Relaxed structures: Fd-3m LaRu2(100) on Fd-3m Si(100)

1 cell of LaRu2(100) on 2 of Si(100), with [01-1] along [001]; the film is strained by +0.3% and +0.3% in the plane and −0.3% along its normal. The learned potential PET-MAD placed the film on the substrate, for up to three pairs of terminations. DFT then relaxed up to 6 Å on each side of the interface, with the rest of the substrate held and the rest of the film rigid, and the same atoms of each slab alone.

The interface (4 H, 7 La, 14 Ru and 34 Si atoms), relaxed in r2SCAN+rVV10:
59
Lattice="3.8403 3.8403 0 -3.8403 3.8403 0 0 0 50.4" pbc="T T F"
H -1.918 5.5 7.266
H 1.923 5.5 7.266
H -1.926 3.691 8.416
H 1.915 3.691 8.416
Si -1.921 2.223 8.64
Si 1.92 2.223 8.64
Si -0.001 1.895 9.931
Si -0.001 5.736 9.931
Si 0 3.818 11.288
Si 0 7.658 11.288
Si -1.921 3.842 12.644
Si 1.92 3.842 12.644
Si -1.92 1.92 13.998
Si 1.92 1.92 13.998
Si 0 1.92 15.356
Si 0 5.76 15.356
Si 0 0 16.714
Si 0 3.84 16.714
Si -1.92 3.84 18.071
Si 1.92 3.84 18.071
Si -1.92 1.92 19.429
Si 1.92 1.92 19.429
Si 0 1.92 20.787
Si 0 5.76 20.787
Si 0 0 22.145
Si 0 3.84 22.145
Si -1.92 3.84 23.502
Si 1.92 3.84 23.502
Si -1.92 1.92 24.86
Si 1.92 1.92 24.86
Si 0.036 1.915 26.215
Si -0.038 5.773 26.231
Si 0.103 3.839 27.59
Si 3.761 3.854 27.602
Si -1.905 3.113 28.59
Si 1.876 4.441 29.104
Ru 0.225 0.232 29.986
Si 0.288 2.58 30.045
Si -2.116 2.401 30.816
La -1.087 5.239 31.213
Ru 1.557 4.044 31.572
Ru -0.306 2.191 32.259
La -3.273 3.438 33.302
Ru 1.531 2.511 34.067
Ru -0.261 4.306 34.074
La -1.434 1.487 35.044
Ru -2.396 4.317 35.92
Ru -0.499 6.297 35.96
La 0.45 3.35 36.91
Ru -2.439 2.447 37.86
Ru 3.302 4.31 37.909
La -1.487 5.281 38.822
Ru 1.544 4.488 39.779
Ru -0.538 2.431 39.851
La 0.426 7.221 40.85
Ru 1.344 2.595 41.667
Ru -0.371 4.295 41.674
La -1.406 1.553 42.926
Ru -2.16 4.636 43.169

The strained slab of Fd-3m LaRu2(100) alone (7 La and 14 Ru atoms), relaxed in r2SCAN+rVV10:
21
Lattice="3.8403 3.8403 0 -3.8403 3.8403 0 0 0 25.6" pbc="T T F"
Ru -0.705 0.863 6.48
La -1.312 5.284 6.819
Ru -0.235 2.535 8.043
Ru 1.421 4.251 7.996
La -3.231 3.327 8.909
Ru 1.583 2.325 9.87
Ru -0.477 4.406 9.925
La -1.341 1.395 10.911
Ru -2.275 4.269 11.814
Ru -0.378 6.249 11.854
La 0.57 3.303 12.803
Ru -0.418 0.422 13.803
Ru -2.319 2.399 13.754
La -1.367 5.233 14.716
Ru -0.417 2.383 15.745
Ru 1.665 4.44 15.673
La -3.294 3.332 16.744
Ru 1.464 2.547 17.561
Ru -0.251 4.247 17.568
La -1.285 1.505 18.82
Ru -2.039 4.588 19.063

The interface (4 H, 7 La, 14 Ru and 34 Si atoms), relaxed in r2SCAN+rVV10:
59
Lattice="3.8403 3.8403 0 -3.8403 3.8403 0 0 0 50.4" pbc="T T F"
H -1.918 5.5 6.883
H 1.923 5.5 6.883
H -1.926 3.691 8.033
H 1.915 3.691 8.033
Si -1.921 2.223 8.257
Si 1.92 2.223 8.257
Si -0.001 1.895 9.548
Si -0.001 5.736 9.548
Si 0 3.818 10.904
Si 0 7.658 10.904
Si -1.921 3.842 12.26
Si 1.92 3.842 12.26
Si -1.92 1.92 13.615
Si 1.92 1.92 13.615
Si 0 1.92 14.973
Si 0 5.76 14.973
Si 0 0 16.331
Si 0 3.84 16.331
Si -1.92 3.84 17.688
Si 1.92 3.84 17.688
Si -1.92 1.92 19.046
Si 1.92 1.92 19.046
Si 0 1.92 20.404
Si 0 5.76 20.404
Si 0 0 21.762
Si 0 3.84 21.762
Si -1.92 3.84 23.119
Si 1.92 3.84 23.119
Si -1.92 1.92 24.477
Si 1.92 1.92 24.477
Si 0.018 1.927 25.842
Si -0.017 5.748 25.829
Si -3.824 3.827 27.178
Si 0.006 3.845 27.221
Si 1.958 4.01 28.531
Si -1.926 3.733 28.583
Si 1.423 1.983 29.517
Si -1.859 1.983 30.243
Ru 2.309 3.623 30.998
Ru 0.163 1.831 31.424
La -0.68 4.571 31.722
Ru 1.864 5.78 32.89
Ru 0.113 7.487 32.871
La 1.179 2.724 33.989
Ru -1.691 3.664 34.817
Ru 0.101 5.497 34.845
La 3.039 4.617 35.814
Ru 0.083 3.634 36.837
Ru -1.78 5.574 36.788
La 1.034 6.543 37.752
Ru 0.103 1.749 38.637
Ru 2.064 3.667 38.653
La -0.845 4.6 39.606
Ru 2.041 5.567 40.591
Ru -0.005 7.608 40.749
La 1.088 2.681 41.583
Ru -1.802 3.763 42.361
Ru 0.003 5.593 42.356
La 2.308 5.309 43.56

The strained slab of Fd-3m LaRu2(100) alone (7 La and 14 Ru atoms), relaxed in r2SCAN+rVV10:
21
Lattice="3.8403 3.8403 0 -3.8403 3.8403 0 0 0 25.6" pbc="T T F"
La -0.876 4.583 6.575
Ru 0.718 1.784 6.658
Ru 2.35 3.811 6.788
Ru -1.642 1.928 8.082
Ru -3.438 3.461 8.233
La 1.184 2.806 9.219
Ru -1.627 3.87 10.122
Ru 0.133 5.643 10.077
La -0.779 0.889 11.084
Ru 0.179 3.691 12.133
Ru -1.684 5.63 12.084
La -2.709 2.759 13.049
Ru 0.2 1.805 13.933
Ru 2.161 3.724 13.95
La -0.749 4.656 14.902
Ru -1.703 1.783 15.887
Ru -3.749 3.824 16.045
La 1.185 2.737 16.879
Ru -1.705 3.819 17.658
Ru 0.099 5.649 17.652
La -1.435 1.525 18.856

The interface (4 H, 7 La, 14 Ru and 34 Si atoms), relaxed in r2SCAN+rVV10:
59
Lattice="3.8403 3.8403 0 -3.8403 3.8403 0 0 0 50.4" pbc="T T F"
H -1.918 5.5 7.36
H 1.923 5.5 7.36
H -1.926 3.691 8.51
H 1.915 3.691 8.51
Si -1.921 2.223 8.734
Si 1.92 2.223 8.734
Si -0.001 1.895 10.025
Si -0.001 5.736 10.025
Si 0 3.818 11.381
Si 0 7.658 11.381
Si -1.921 3.842 12.737
Si 1.92 3.842 12.737
Si -1.92 1.92 14.092
Si 1.92 1.92 14.092
Si 0 1.92 15.45
Si 0 5.76 15.45
Si 0 0 16.807
Si 0 3.84 16.807
Si -1.92 3.84 18.165
Si 1.92 3.84 18.165
Si -1.92 1.92 19.523
Si 1.92 1.92 19.523
Si 0 1.92 20.881
Si 0 5.76 20.881
Si 0 0 22.238
Si 0 3.84 22.238
Si -1.92 3.84 23.596
Si 1.92 3.84 23.596
Si -1.92 1.92 24.954
Si 1.92 1.92 24.954
Si 0.006 5.787 26.273
Si -0.003 1.897 26.351
Si 0.036 3.893 27.617
Si 0.015 7.624 27.728
Si -1.825 3.899 29.026
Si 1.866 3.804 29.064
Si -1.059 1.876 30.13
Si 1.248 1.925 30.356
La 0.293 6.61 31.279
Ru 1.726 3.987 31.629
Ru -0.208 1.976 32.28
La -1.311 4.502 33.129
Ru 3.383 3.712 33.94
Ru 1.541 5.536 33.96
La 0.729 2.759 34.987
Ru -2.186 3.725 35.85
Ru -0.189 5.739 35.866
La 2.674 4.76 36.772
Ru -0.216 3.856 37.723
Ru 1.685 1.879 37.772
La 0.76 6.699 38.735
Ru -0.118 1.989 39.683
Ru 1.663 3.809 39.705
La -1.154 4.815 40.556
Ru 3.532 3.98 41.641
Ru 1.831 5.653 41.651
Ru -2.039 3.957 43.028
Ru -0.208 5.752 43.042
La 0.747 2.888 43.061

The strained slab of Fd-3m LaRu2(100) alone (7 La and 14 Ru atoms), relaxed in r2SCAN+rVV10:
21
Lattice="3.8403 3.8403 0 -3.8403 3.8403 0 0 0 25.6" pbc="T T F"
La 1.586 5.909 6.643
Ru -0.028 1.871 7.946
Ru 1.796 3.685 7.948
La -1.097 4.738 8.761
Ru -0.059 7.548 9.557
Ru 1.726 5.743 9.743
La 0.817 2.82 10.72
Ru -2.055 3.788 11.631
Ru -0.132 5.721 11.622
La 2.739 4.731 12.547
Ru 1.75 1.85 13.546
Ru -0.15 3.827 13.497
La 0.825 6.67 14.509
Ru -0.052 1.96 15.457
Ru 1.728 3.78 15.479
La -1.088 4.786 16.331
Ru 3.597 3.951 17.416
Ru 1.897 5.624 17.426
La 0.812 2.859 18.836
Ru -1.974 3.928 18.802
Ru -0.143 5.723 18.817
